Relaxed crystal structures

SbS (P-3m1), relaxed in r2SCAN+D4:
{"group": "P-3m1", "cell": {"a": 3.951, "c": 23.111}, "sites": [["Sb", "2c", 0, 0, 0.1216], ["Sb", "2d", "1/3", "2/3", 0.2754], ["Sb", "2d", "1/3", "2/3", 0.5361], ["S", "2c", 0, 0, 0.3364], ["S", "2d", "1/3", "2/3", 0.0616], ["S", "2d", "1/3", "2/3", 0.801]]}

Sb16Te3 (R-3m), relaxed in r2SCAN+D4:
{"group": "R-3m", "cell": {"a": 4.32, "c": 110.347}, "sites": [["Sb", "6c", 0, 0, 0.0561], ["Sb", "6c", 0, 0, 0.1046], ["Sb", "6c", 0, 0, 0.1598], ["Sb", "6c", 0, 0, 0.208], ["Sb", "6c", 0, 0, 0.2635], ["Sb", "6c", 0, 0, 0.3156], ["Sb", "6c", 0, 0, 0.4242], ["Sb", "6c", 0, 0, 0.4724], ["Te", "3a", 0, 0, 0], ["Te", "6c", 0, 0, 0.3663]]}
